Relaxed structures from a DFT study of randomly placed Al atoms on Au sites in AuAl (P21/m); 6.0 per 100 lattice sites, or 12% of the Au sites

They can include metastable forms, forms that only their symmetry keeps from distorting, and reference structures, such as a clean host or a free molecule. Many lattices were held, and may come from another functional. Learned potentials proposed many of the starting structures, and made any amorphous part.

A periodic cell (112 Al and 88 Au atoms), relaxed in PBEsol with the lattice free:
200
Lattice="-6.9568 -3.3587 13.017 -6.2761 13.3578 0.0748 -12.2281 -6.6771 -6.2685" pbc="T T T"
Au -14.209 -2.669 -6.065
Al -11.627 -5.811 -5.127
Al -11.822 -2.696 -5.147
Al -17.888 4.239 -5.05
Al -15.239 -0.844 -4.215
Al -8.861 -4.182 -4.143
Al -15.19 2.514 -4.126
Al -15.276 5.886 -4.142
Al -13.51 -5.923 -3.164
Au -7.202 -2.355 -3.191
Au -13.488 0.744 -3.116
Au -11.195 2.534 -3.053
Au -13.54 4.268 -3.076
Au -13.471 7.412 -3.058
Au -11.241 -4.139 -3.017
Au -13.509 -2.382 -3.04
Al -11.35 -0.827 -2.883
Au -17.586 2.571 -2.93
Au -17.613 5.872 -2.906
Al -11.396 5.787 -2.829
Al -9.457 7.581 -2.073
Al -9.435 -2.534 -1.864
Al -15.832 0.849 -1.887
Al -9.427 0.935 -1.949
Al -9.476 4.091 -1.874
Al -15.85 4.159 -1.8
Al -15.813 7.532 -1.841
Al -15.82 -2.47 -1.723
Al -12.998 2.506 -1.056
Al -6.727 2.475 -1.145
Al -12.998 -4.028 -0.973
Al -6.719 5.744 -1.029
Al -12.984 9.217 -1.034
Al -6.841 -0.839 -0.91
Al -19.291 2.352 -0.914
Al -13.178 -0.813 -0.847
Al -13.161 5.843 -0.786
Al -19.273 5.864 -0.725
Au -4.27 -0.752 -0.273
Au -10.615 -0.729 -0.255
Au -4.283 5.803 -0.182
Au -10.566 5.931 -0.188
Au -4.321 2.386 -0.102
Au -16.929 -4.195 0.032
Au -10.596 -4.208 -0.045
Au -16.901 -0.791 -0.006
Au -16.898 2.431 0.049
Au -10.626 2.47 -0.002
Au -16.824 5.9 0.027
Au -10.518 9.076 -0.046
Au -14.46 -5.723 0.299
Au -8.202 -2.589 0.405
Au -14.5 0.941 0.407
Au -8.212 0.92 0.352
Au -20.738 4.082 0.401
Au -14.515 4.06 0.447
Au -8.213 4.128 0.364
Al -8.314 7.507 0.384
Au -14.469 7.652 0.435
Al -2.089 0.945 0.488
Au -8.169 10.859 0.514
Au -14.474 -2.536 0.622
Al -11.914 -2.435 1.243
Al -5.698 7.486 1.249
Al -5.743 -2.512 1.262
Al -5.807 0.817 1.334
Al -5.776 4.139 1.266
Al -12.06 4.186 1.338
Al -12.039 -5.802 1.403
Al -18.382 -2.485 1.411
Al -12.091 0.792 1.382
Al -18.275 4.146 1.374
Al -12.073 7.53 1.416
Al -18.362 0.808 1.457
Al -9.333 -0.834 2.13
Al -15.432 -7.457 2.21
Al -3.204 -0.948 2.162
Al -15.681 -0.784 2.244
Al -9.401 5.722 2.207
Al -15.689 -4.178 2.263
Al -9.333 -4.153 2.29
Al -21.816 2.432 2.341
Al -9.288 2.494 2.259
Al -3.091 2.68 2.269
Al -15.541 5.839 2.265
Al -9.439 9.303 2.285
Al -15.544 2.465 2.352
Au -7.716 7.54 3.022
Al -7.48 10.923 3.239
Au -13.865 -5.709 3.305
Al -13.785 -2.487 3.284
Au -7.685 -2.47 3.31
Au -7.657 0.804 3.313
Au -20.1 4.14 3.306
Au -7.658 4.224 3.304
Au -5.288 5.841 3.335
Au -5.369 -0.863 3.413
Au -13.927 0.693 3.396
Au -20.127 0.812 3.421
Au -11.61 2.46 3.422
Au -5.348 2.572 3.408
Au -13.915 4.166 3.393
Au -11.61 5.832 3.443
Au -13.961 7.497 3.414
Au -11.624 -4.011 3.536
Au -20.204 -2.541 3.45
Au -11.614 -0.968 3.464
Au -17.833 5.798 3.482
Au -11.65 9.192 3.521
Au -17.893 -4.165 3.588
Au -17.866 -0.898 3.557
Au -17.807 2.498 3.569
Au -17.735 -7.497 3.65
Al -3.666 0.833 4.395
Al -22.3 4.137 4.448
Al -16.091 -5.699 4.545
Al -9.944 0.763 4.493
Al -9.966 4.132 4.542
Al -9.91 7.526 4.49
Al -16.195 -2.528 4.62
Al -22.331 0.629 4.642
Al -16.294 7.533 4.571
Al -9.943 10.848 4.576
Al -9.88 -2.493 4.655
Al -16.221 0.802 4.655
Al -16.15 4.133 4.675
Al -7.111 5.832 5.327
Al -7.107 -0.87 5.429
Al -13.396 2.506 5.447
Al -7.13 2.48 5.381
Al -19.712 5.797 5.423
Al -19.669 -0.826 5.548
Al -19.697 2.512 5.528
Al -13.42 5.778 5.466
Al -13.42 9.218 5.482
Al -13.403 -4.313 5.564
Al -19.734 -4.231 5.606
Al -13.405 -0.744 5.566
Al -17.091 -7.537 6.314
Au -4.633 -0.763 6.349
Au -10.94 5.876 6.348
Au -10.943 2.39 6.369
Al -23.344 2.505 6.363
Au -17.275 5.79 6.401
Au -10.994 -4.241 6.532
Au -17.221 -0.836 6.52
Au -10.965 -0.77 6.453
Au -10.998 9.144 6.479
Au -17.317 -4.322 6.571
Au -17.31 2.533 6.58
Au -8.576 4.154 6.737
Au -8.557 7.474 6.719
Au -14.87 -2.557 6.797
Au -8.549 0.806 6.764
Au -14.888 7.493 6.773
Au -14.947 -6.001 6.873
Au -8.576 -2.529 6.872
Au -14.882 0.916 6.894
Au -21.301 4.186 6.883
Au -21.13 -2.487 6.976
Au -21.197 0.879 6.966
Au -14.819 4.128 7.062
Al -12.442 -2.467 7.706
Al -6.092 -2.423 7.697
Al -12.278 4.135 7.67
Al -12.483 7.402 7.703
Al -12.477 -5.992 7.752
Al -18.695 -2.484 7.832
Al -6.15 0.848 7.76
Al -18.808 4.238 7.842
Al -18.748 0.783 7.851
Al -12.442 0.869 7.867
Al -9.63 2.489 8.629
Al -9.594 5.814 8.593
Al -15.973 -4.196 8.744
Al -9.617 -4.229 8.707
Al -15.804 -0.87 8.722
Al -9.556 -0.868 8.678
Al -15.982 5.935 8.651
Al -16.057 2.447 8.815
Au -7.959 0.843 9.747
Al -14.07 4.167 9.719
Au -14.144 -2.663 9.772
Au -7.792 -2.647 9.759
Au -14.211 0.879 9.835
Au -14.148 7.486 9.79
Au -11.877 -0.965 9.882
Au -11.929 2.576 9.913
Au -11.91 5.752 9.871
Al -11.983 -4.229 10.035
Au -18.163 5.906 10.025
Al -11.985 9.056 9.979
Al -10.09 -2.501 10.96
Al -10.291 0.776 10.954
Al -10.195 4.154 10.996
Al -16.344 7.432 11.177
Al -7.474 -0.905 11.736
Al -13.684 5.944 11.942
Al -13.789 9.248 12.078
Au -11.277 5.831 12.877

A periodic cell (112 Al and 88 Au atoms), relaxed in PBEsol with the lattice free:
200
Lattice="-5.6197 -3.3397 -12.9359 6.3064 -13.219 -0.1376 -12.9087 -6.57 6.6594" pbc="T T T"
Au -1.232 -12.385 -12.871
Al -5.26 -9.061 -11.914
Al -5.151 -5.813 -11.739
Al -2.312 -17.36 -11.042
Al -2.272 -14.024 -10.953
Al -2.368 -10.788 -10.938
Al -8.562 -7.503 -10.738
Au -0.66 -15.732 -9.855
Au -0.593 -12.393 -9.89
Au -6.878 -12.275 -9.852
Au -6.896 -15.773 -9.808
Au -4.562 -13.994 -9.761
Au -6.965 -9.277 -9.751
Au -4.547 -17.38 -9.734
Au -4.632 -7.681 -9.712
Au -6.916 -5.772 -9.721
Au -4.607 -4.107 -9.699
Al -4.744 -10.726 -9.571
Au -10.891 -7.421 -9.597
Al -9.133 -15.834 -8.67
Al -3.065 -5.869 -8.7
Al -2.93 -15.735 -8.6
Al -2.815 -12.447 -8.627
Al -9.143 -12.331 -8.641
Al -9.289 -9.131 -8.537
Al -2.86 -9.085 -8.468
Al -9.185 -5.813 -8.537
Al -9.266 -18.972 -8.438
Al -6.358 -14.137 -7.844
Al -0.111 -14.079 -7.806
Al -0.137 -10.706 -7.7
Al -6.394 -7.451 -7.721
Al -6.246 -17.343 -7.649
Al -12.841 -14.016 -7.581
Al -6.669 -10.858 -7.554
Al -6.37 -4.175 -7.639
Al -12.637 -10.774 -7.537
Al -12.623 -7.407 -7.487
Au -4.075 -10.89 -6.885
Al -10.248 -14.154 -6.795
Au -3.98 -14.051 -6.752
Au 2.283 -14.093 -6.77
Au -3.775 -17.586 -6.677
Au -16.626 -10.735 -6.652
Au -3.902 -4.274 -6.687
Au -10.22 -20.624 -6.559
Au -10.159 -17.039 -6.577
Au -10.165 -10.842 -6.62
Au -3.966 -7.335 -6.638
Au -10.128 -7.383 -6.492
Au -1.563 -15.742 -6.363
Au -1.589 -12.426 -6.352
Au -7.834 -18.903 -6.255
Au -8.003 -12.828 -6.325
Au -1.586 -8.983 -6.25
Au -14.222 -15.704 -6.156
Al -1.74 -5.864 -6.169
Al -7.891 -15.682 -6.121
Au -14.201 -12.348 -6.081
Au -14.088 -9.076 -6.104
Al -8.083 -9.019 -6.111
Al -7.897 -5.868 -6.022
Al 0.859 -15.823 -5.451
Al 0.835 -12.353 -5.498
Al -5.441 -9.159 -5.539
Al -5.274 -15.85 -5.428
Al -5.554 -12.502 -5.427
Al 0.843 -9.07 -5.302
Al -11.717 -22.295 -5.24
Al -5.442 -19.024 -5.189
Al -11.683 -18.894 -5.246
Al -11.793 -12.411 -5.164
Al -11.66 -9.1 -5.162
Al -11.834 -15.643 -5.144
Al -5.297 -5.713 -5.073
Al 3.601 -14.011 -4.583
Al -2.761 -14.041 -4.473
Al -2.714 -10.797 -4.513
Al -8.852 -20.63 -4.353
Al -8.99 -17.444 -4.281
Al -2.622 -17.202 -4.338
Al -15.251 -14.098 -4.282
Al -9.038 -10.988 -4.341
Al -15.265 -10.701 -4.3
Al -2.88 -7.674 -4.304
Al -2.709 -3.963 -4.333
Al -8.989 -13.963 -4.214
Al -9.07 -7.464 -4.082
Au -1.068 -5.836 -3.576
Au -7.255 -15.666 -3.456
Au -7.26 -9.259 -3.53
Au -0.874 -15.523 -3.385
Au -0.918 -12.5 -3.435
Au -0.889 -2.335 -3.359
Au -7.102 -12.391 -3.264
Au 1.407 -10.88 -3.28
Au -0.962 -9.177 -3.342
Au -7.257 -5.838 -3.326
Au -11.179 -20.66 -3.153
Au -7.242 -18.957 -3.192
Au -4.906 -17.194 -3.152
Al 1.246 -13.961 -3.17
Au 1.306 -7.426 -3.192
Au -11.211 -17.318 -3.064
Au -13.587 -15.739 -3.146
Au -11.238 -14.048 -3.106
Au -13.64 -12.403 -3.118
Au -11.239 -10.762 -3.067
Al -5.048 -10.723 -3.099
Au -13.566 -9.12 -3.134
Al -5.083 -14.089 -3.046
Al -5.232 -7.686 -2.983
Au -11.263 -7.441 -2.905
Au -4.887 -4.002 -2.92
Al -3.243 -5.887 -2.24
Al -3.1 -12.37 -2.085
Al 3.185 -12.351 -2.113
Al 2.959 -9.093 -2.143
Al -3.086 -2.288 -2.082
Al -9.589 -19.005 -1.971
Al -9.493 -15.691 -1.995
Al -3.11 -15.671 -2.03
Al -3.155 -9.141 -2.015
Al -9.521 -12.395 -1.937
Al -9.524 -9.151 -1.937
Al -15.841 -9.081 -1.89
Al -9.615 -5.704 -1.88
Al -0.435 -10.776 -1.283
Al -0.499 -4.11 -1.332
Al -6.745 -17.245 -1.172
Al -0.552 -7.416 -1.243
Al -6.887 -4.099 -1.18
Al -12.994 -14.005 -1.095
Al -0.572 -14.015 -1.109
Al -13.034 -10.791 -1.072
Al -6.889 -10.686 -1.084
Al -6.891 -13.985 -1.043
Al -13.079 -7.411 -0.971
Al -6.974 -7.267 -0.991
Al -0.605 -0.844 -1.007
Au 1.922 -14.077 -0.411
Au -4.387 -13.989 -0.363
Au -4.454 -7.33 -0.358
Au 1.969 -10.755 -0.272
Au -4.415 -10.742 -0.306
Al -4.266 -4.093 -0.3
Au 1.885 -7.418 -0.209
Au -10.62 -17.251 -0.09
Au -4.362 -17.223 -0.144
Au -10.598 -14.053 -0.119
Au -10.618 -10.756 -0.096
Au 4.374 -12.28 0.149
Au -10.667 -7.399 0.057
Au -2.075 -5.657 0.085
Au -8.232 -18.928 0.231
Au -1.945 -12.295 0.239
Au -1.97 -9.127 0.207
Au -8.224 -15.7 0.298
Au -1.934 -15.717 0.264
Au -14.521 -9.149 0.337
Au -8.261 -9.034 0.317
Au -2.037 -2.617 0.264
Au -8.242 -12.334 0.357
Au -8.317 -5.62 0.399
Al 0.466 -9.135 1.048
Al 0.532 -12.4 1.131
Al -5.817 -18.877 1.153
Al 0.473 -15.678 1.164
Al -5.823 -15.615 1.245
Al -12.111 -9.157 1.248
Al -5.786 -9.074 1.196
Al -12 -12.408 1.329
Al -5.79 -12.354 1.253
Al -5.866 -5.71 1.28
Al -3.086 -7.393 1.906
Al -3.037 -14.056 1.979
Al -3.004 -10.703 2.071
Al -9.218 -17.351 2.176
Al -3.001 -17.285 2.17
Al -9.322 -14.021 2.184
Al -9.288 -10.697 2.193
Al -9.299 -7.373 2.255
Au -7.519 -19.079 3.225
Au -7.58 -9.059 3.236
Au -7.633 -15.642 3.303
Au -1.337 -15.626 3.255
Au -5.284 -14.043 3.3
Au -7.634 -12.382 3.296
Au -5.278 -7.434 3.283
Au -5.266 -17.367 3.355
Au -11.551 -10.608 3.426
Au -7.592 -5.753 3.356
Au -5.219 -10.738 3.466
Al -11.677 -7.382 3.589
Al -9.946 -12.34 4.539
Al -9.779 -9.079 4.571
Al -9.81 -5.675 4.634
Al -7.019 -17.274 5.353
Al -7.018 -13.947 5.384
Au -11.007 -10.659 6.414

A periodic cell (112 Al and 88 Au atoms), relaxed in PBEsol with the lattice free:
200
Lattice="12.2813 3.3141 6.3132 -0.3357 -13.2167 6.4703 6.9868 -6.634 -13.0847" pbc="T T T"
Au 12.005 -5.831 -10.067
Au 7.934 -7.532 -9.852
Au 5.629 -5.857 -9.862
Au 7.909 -10.656 -9.804
Al 9.674 -9.081 -8.799
Al 9.766 -5.976 -8.827
Al 12.491 -7.438 -7.935
Al 12.509 -4.125 -7.923
Al 6.26 -13.982 -7.734
Al 6.184 -10.846 -7.711
Al 6.243 -7.296 -7.708
Al 6.115 -4.11 -7.734
Au 14.932 -7.368 -6.989
Al 8.759 -4.157 -6.98
Au 8.678 -10.648 -6.864
Au 14.907 -4.227 -6.947
Au 8.679 -7.42 -6.789
Au 8.635 -14.018 -6.748
Au 11.022 -12.303 -6.569
Au 4.745 -9.056 -6.531
Au 10.973 -5.682 -6.519
Al 10.854 -9.079 -6.355
Au 17.357 -5.795 -6.367
Au 4.68 -5.751 -6.312
Al 13.476 -9.011 -5.653
Al 13.418 -12.466 -5.625
Al 13.378 -5.796 -5.473
Al 7.07 -18.987 -5.387
Al 7.142 -15.723 -5.373
Al 7.126 -12.325 -5.439
Al 7.136 -9.086 -5.439
Al 7.095 -5.759 -5.351
Al 16.164 -7.53 -4.726
Al 16.134 -4.088 -4.663
Al 9.976 -17.401 -4.598
Al 10.094 -13.925 -4.568
Al 9.842 -10.909 -4.556
Al 16.106 -10.657 -4.636
Al 3.629 -7.505 -4.536
Al 9.888 -7.293 -4.48
Al 9.835 -4.221 -4.467
Al 3.625 -4.192 -4.357
Au 11.56 -9.16 -3.737
Al 18.035 -5.776 -3.67
Au 17.955 -9.106 -3.598
Au 11.527 -2.477 -3.626
Au 11.686 -15.708 -3.468
Au 5.343 -9.1 -3.465
Au 5.195 -2.31 -3.542
Au 5.315 -15.762 -3.367
Au 7.707 -14.019 -3.413
Au 13.979 -13.92 -3.445
Au 5.355 -12.393 -3.375
Au 11.728 -12.215 -3.442
Au 13.911 -7.577 -3.402
Au 11.608 -5.749 -3.417
Au 13.905 -4.07 -3.399
Au 7.674 -10.762 -3.295
Au 7.643 -7.467 -3.284
Au 5.274 -5.863 -3.324
Au 7.566 -4.116 -3.261
Au 7.727 -17.413 -3.15
Al 13.818 -10.644 -3.231
Al 15.87 -12.481 -2.468
Al 9.41 -15.617 -2.404
Al 15.571 -5.798 -2.398
Al 15.568 -15.661 -2.314
Al 15.768 -8.983 -2.3
Al 15.656 -2.476 -2.261
Al 9.354 -12.438 -2.165
Al 9.405 -9.099 -2.237
Al 2.95 -5.872 -2.188
Al 9.28 -2.455 -2.195
Al 3.19 -9.063 -2.073
Al 9.253 -5.795 -2.147
Al 2.977 -2.452 -2.052
Al 5.976 -14.139 -1.354
Al 18.419 -14.061 -1.365
Al 12.222 -14.043 -1.437
Al 12.116 -7.527 -1.434
Al 12.134 -4.111 -1.365
Al 5.89 -10.742 -1.316
Al 5.813 -4.141 -1.29
Al 12.204 -0.819 -1.336
Al 11.923 -10.811 -1.203
Al 5.788 -7.534 -1.247
Al 5.836 -0.948 -1.191
Al 14.671 -10.942 -0.598
Au 14.605 -13.811 -0.461
Au 14.587 -4.125 -0.453
Au 8.322 -10.708 -0.381
Au 8.207 -7.541 -0.361
Au 14.574 -7.432 -0.416
Au 14.686 -0.71 -0.359
Au 8.387 -14.405 -0.312
Au 1.995 -7.382 -0.258
Au 1.958 -4.241 -0.257
Au 8.267 -4.125 -0.293
Au 8.27 -0.88 -0.262
Au 1.929 -0.705 -0.233
Au 16.903 -15.714 -0.069
Au 17.003 -12.27 -0.077
Au 16.892 -9.19 -0.008
Au 10.663 -5.859 0.012
Au 10.708 -2.464 0.006
Au 10.624 -12.634 0.102
Au 4.368 -5.813 0.081
Au 4.335 -2.551 0.147
Al 10.639 -15.676 0.183
Al 4.231 -15.544 0.233
Al 4.346 -12.456 0.237
Au 4.36 -9.264 0.195
Au 10.674 -9.047 0.198
Al 13.179 -9.178 0.809
Al 13.256 -15.666 0.89
Al 6.997 -12.519 0.904
Al 13.068 -5.757 0.866
Al 6.76 -5.818 1.038
Al 0.598 -2.494 1.025
Al 13.148 -2.462 0.993
Al 6.794 -15.814 1.118
Al 13.022 -12.436 1.103
Al 6.78 -9.157 1.14
Al 6.78 -2.534 1.13
Al 15.912 -14.059 1.805
Al 15.935 -7.397 1.789
Al 9.475 -10.827 1.905
Al 15.936 -10.749 1.897
Al 9.42 -7.408 1.888
Al 9.693 -4.202 1.92
Al 9.65 -0.877 1.946
Al 3.324 -0.837 1.931
Al 3.066 -10.701 2.024
Al 3.319 -7.473 2.02
Al 3.241 -4.168 2.006
Al 9.497 -13.947 2.092
Al 3.045 -13.899 2.17
Al 11.343 -9.102 2.892
Al 5.056 -12.349 3
Au 13.567 -10.528 3.04
Au 11.302 -6.078 3.003
Au 11.336 -2.542 2.997
Au 13.59 -14.118 3.091
Au 11.261 -12.295 3.097
Au 4.925 -9.237 3.111
Au 4.923 -5.774 3.104
Au 13.63 -4.361 3.057
Au 4.967 -2.516 3.104
Au 13.623 -0.817 3.119
Au 11.274 0.775 3.079
Au 7.202 -13.91 3.239
Au 7.215 -10.892 3.2
Au 7.24 -7.409 3.188
Al 13.554 -7.367 3.195
Au 7.37 -4.219 3.161
Au 7.356 -0.839 3.155
Au 0.889 -10.572 3.341
Au 0.977 -7.544 3.275
Al 15.201 -12.382 4.079
Al 15.412 -9.078 4.111
Al 8.911 -9.156 4.187
Al 9.007 -2.514 4.246
Al 2.593 -5.789 4.314
Al 9.049 -5.808 4.344
Al 9.039 0.822 4.291
Al 8.989 -12.363 4.412
Al 2.59 -12.286 4.355
Al 2.725 -9.076 4.467
Al 5.551 -4.074 5.15
Al 11.839 -4.141 5.072
Al 11.918 -10.826 5.203
Al 5.441 -7.452 5.172
Al 11.791 -0.84 5.153
Al 11.724 2.497 5.167
Al 5.537 -10.604 5.327
Al 11.689 -7.36 5.284
Au 14.243 -7.562 5.895
Au 14.387 -10.659 6.075
Au 7.917 -7.493 6.053
Au 7.949 -10.703 6.237
Au 7.924 -4.132 6.175
Au 1.597 -10.72 6.315
Au 10.35 -9.174 6.403
Au 4.063 -12.376 6.466
Au 10.342 -2.516 6.497
Au 10.371 -12.411 6.595
Au 4.023 -9.021 6.716
Au 10.367 -5.667 6.711
Al 12.94 -5.796 7.317
Al 6.462 -12.401 7.513
Al 12.805 -12.349 7.523
Al 12.719 -9.07 7.53
Al 12.752 -2.501 7.51
Al 6.472 -9.042 7.618
Al 9.174 -7.479 8.269
Al 9.352 -10.708 8.465
Al 11.101 -5.735 9.291
Au 10.88 -8.909 9.522
Au 7.029 -10.764 9.635
Au 13.149 -10.704 9.675

A periodic cell (100 Al and 100 Au atoms), relaxed in PBEsol with the lattice free:
200
Lattice="-6.6496 -3.4395 12.5666 -6.2544 13.7302 -0.0578 -12.3406 -6.8742 -6.4216" pbc="T T T"
Au -14.295 -2.585 -6.337
Al -11.909 -6.015 -5.283
Al -11.905 -2.582 -5.284
Al -8.881 -4.299 -4.365
Al -15.143 -0.869 -4.422
Al -15.141 2.563 -4.422
Al -15.138 5.997 -4.423
Au -11.264 -4.298 -3.285
Au -11.261 -0.864 -3.288
Au -17.524 2.564 -3.343
Au -11.26 2.57 -3.288
Au -17.522 5.997 -3.344
Au -11.258 6.001 -3.287
Au -13.606 -6.016 -3.246
Au -13.603 -2.583 -3.248
Au -7.339 -2.579 -3.19
Au -13.601 0.849 -3.247
Au -13.6 4.283 -3.247
Au -13.596 7.716 -3.249
Al -15.987 -2.582 -2.169
Al -15.985 0.85 -2.168
Al -15.983 4.284 -2.169
Al -15.98 7.717 -2.169
Al -9.724 -2.579 -2.112
Al -9.721 0.856 -2.114
Al -9.718 4.287 -2.113
Al -9.717 7.722 -2.114
Al -12.959 -0.866 -1.25
Al -19.222 2.563 -1.306
Al -12.957 2.567 -1.251
Al -19.219 5.996 -1.307
Al -12.956 6 -1.251
Al -12.952 9.433 -1.252
Al -12.963 -4.3 -1.25
Al -6.697 -0.863 -1.195
Al -6.693 2.571 -1.195
Al -6.691 6.004 -1.195
Au -16.837 -4.302 -0.252
Au -16.834 -0.869 -0.253
Au -16.833 2.565 -0.253
Au -16.83 5.998 -0.253
Au -10.574 -4.298 -0.196
Au -10.571 -0.864 -0.197
Au -10.568 2.569 -0.197
Au -10.567 6.003 -0.198
Au -10.564 9.436 -0.198
Au -4.307 -0.86 -0.141
Au -4.305 2.573 -0.142
Au -20.746 4.278 -0.083
Au -4.302 6.006 -0.142
Au -14.489 -6.019 -0.026
Au -14.486 -2.585 -0.026
Au -8.223 -2.581 0.03
Au -14.485 0.849 -0.026
Au -8.22 0.852 0.03
Au -14.482 4.282 -0.027
Au -8.219 4.286 0.029
Au -14.48 7.715 -0.027
Au -8.216 7.72 0.029
Au -8.213 11.153 0.028
Au -1.957 0.857 0.085
Al -12.1 -6.016 1.028
Al -18.362 -2.587 0.972
Al -12.097 -2.583 1.027
Al -18.36 0.846 0.971
Al -12.096 0.85 1.027
Al -18.356 4.28 0.971
Al -12.094 4.284 1.026
Al -12.09 7.718 1.026
Al -5.834 -2.578 1.084
Al -5.831 0.855 1.083
Al -5.83 4.288 1.082
Al -5.827 7.721 1.081
Al -5.824 11.155 1.082
Al -21.596 2.559 1.833
Al -15.339 -7.737 1.89
Al -15.336 -4.304 1.89
Al -9.073 -4.3 1.946
Al -15.335 -0.87 1.889
Al -9.07 -0.866 1.945
Al -15.332 2.562 1.889
Al -9.068 2.568 1.944
Al -15.329 5.996 1.888
Al -9.066 6 1.944
Al -9.063 9.434 1.944
Al -2.807 -0.862 2.001
Al -2.803 2.571 2
Au -17.722 -7.736 2.97
Au -17.719 -4.303 2.968
Au -11.456 -4.299 3.025
Au -20.059 -2.59 3.009
Au -17.718 -0.869 2.968
Au -11.453 -0.865 3.023
Au -20.057 0.845 3.009
Au -17.716 2.563 2.969
Au -11.451 2.569 3.023
Au -20.054 4.278 3.006
Au -17.713 5.996 2.967
Au -11.45 6 3.024
Au -11.447 9.434 3.022
Au -13.797 -6.017 3.065
Au -13.795 -2.584 3.063
Au -7.531 -2.579 3.12
Au -5.19 -0.861 3.081
Au -13.793 0.848 3.064
Au -7.528 0.854 3.119
Au -5.187 2.572 3.079
Au -13.791 4.282 3.064
Au -7.527 4.286 3.12
Au -5.185 6.007 3.078
Au -13.788 7.715 3.062
Au -7.525 7.719 3.119
Au -7.522 11.153 3.117
Al -16.182 -6.017 4.143
Al -16.179 -2.583 4.142
Al -22.441 0.846 4.087
Al -16.176 0.849 4.143
Al -22.438 4.279 4.086
Al -16.175 4.283 4.142
Al -16.172 7.716 4.141
Al -9.915 -2.579 4.198
Al -9.913 0.855 4.198
Al -9.91 4.287 4.198
Al -9.909 7.721 4.197
Al -9.906 11.154 4.197
Al -3.649 0.858 4.254
Al -19.421 -7.739 5.006
Al -19.417 -4.305 5.006
Al -19.415 -0.871 5.005
Al -19.413 2.562 5.005
Al -19.41 5.995 5.004
Al -13.155 -4.301 5.061
Al -13.151 -0.867 5.061
Al -6.888 -0.864 5.116
Al -13.148 2.566 5.06
Al -6.885 2.57 5.116
Al -13.147 5.999 5.06
Al -6.882 6.004 5.116
Al -13.144 9.432 5.059
Au -23.288 2.56 6.003
Au -17.031 -7.736 6.06
Au -17.029 -4.303 6.058
Au -10.765 -4.299 6.115
Au -17.026 -0.87 6.058
Au -10.763 -0.866 6.114
Au -17.025 2.564 6.058
Au -10.76 2.568 6.114
Au -17.022 5.997 6.058
Au -10.759 6.002 6.113
Au -10.755 9.435 6.113
Au -20.943 -2.59 6.229
Au -4.499 -0.861 6.17
Au -20.94 0.843 6.229
Au -20.937 4.277 6.228
Au -14.681 -6.02 6.285
Au -14.678 -2.587 6.285
Au -8.415 -2.582 6.341
Au -14.677 0.848 6.285
Au -8.412 0.851 6.34
Au -14.674 4.281 6.285
Au -8.411 4.285 6.34
Au -14.671 7.714 6.284
Au -8.408 7.718 6.34
Al -12.292 -6.017 7.339
Al -18.554 -2.588 7.282
Al -12.289 -2.584 7.338
Al -18.551 0.845 7.282
Al -12.288 0.849 7.338
Al -18.548 4.279 7.282
Al -12.285 4.283 7.337
Al -12.282 7.717 7.337
Al -6.026 -2.58 7.394
Al -6.023 0.854 7.394
Al -15.528 -4.305 8.201
Al -15.526 -0.871 8.199
Al -15.524 2.561 8.2
Al -15.521 5.995 8.199
Al -9.265 -4.301 8.256
Al -9.261 -0.867 8.256
Al -9.26 2.566 8.255
Al -9.258 5.999 8.256
Au -11.648 -4.299 9.336
Au -11.645 -0.866 9.334
Au -11.643 2.568 9.334
Au -17.905 5.995 9.278
Au -11.642 6 9.335
Au -11.639 9.433 9.333
Au -13.986 -2.585 9.374
Au -7.723 -2.58 9.431
Au -13.984 0.847 9.375
Au -7.72 0.853 9.43
Au -13.983 4.281 9.375
Au -13.98 7.714 9.373
Al -10.107 -2.581 10.509
Al -10.104 0.853 10.509
Al -10.102 4.285 10.509
Al -16.363 7.715 10.453
Al -13.339 5.999 11.371
Al -13.336 9.431 11.37
Au -10.95 6.001 12.424
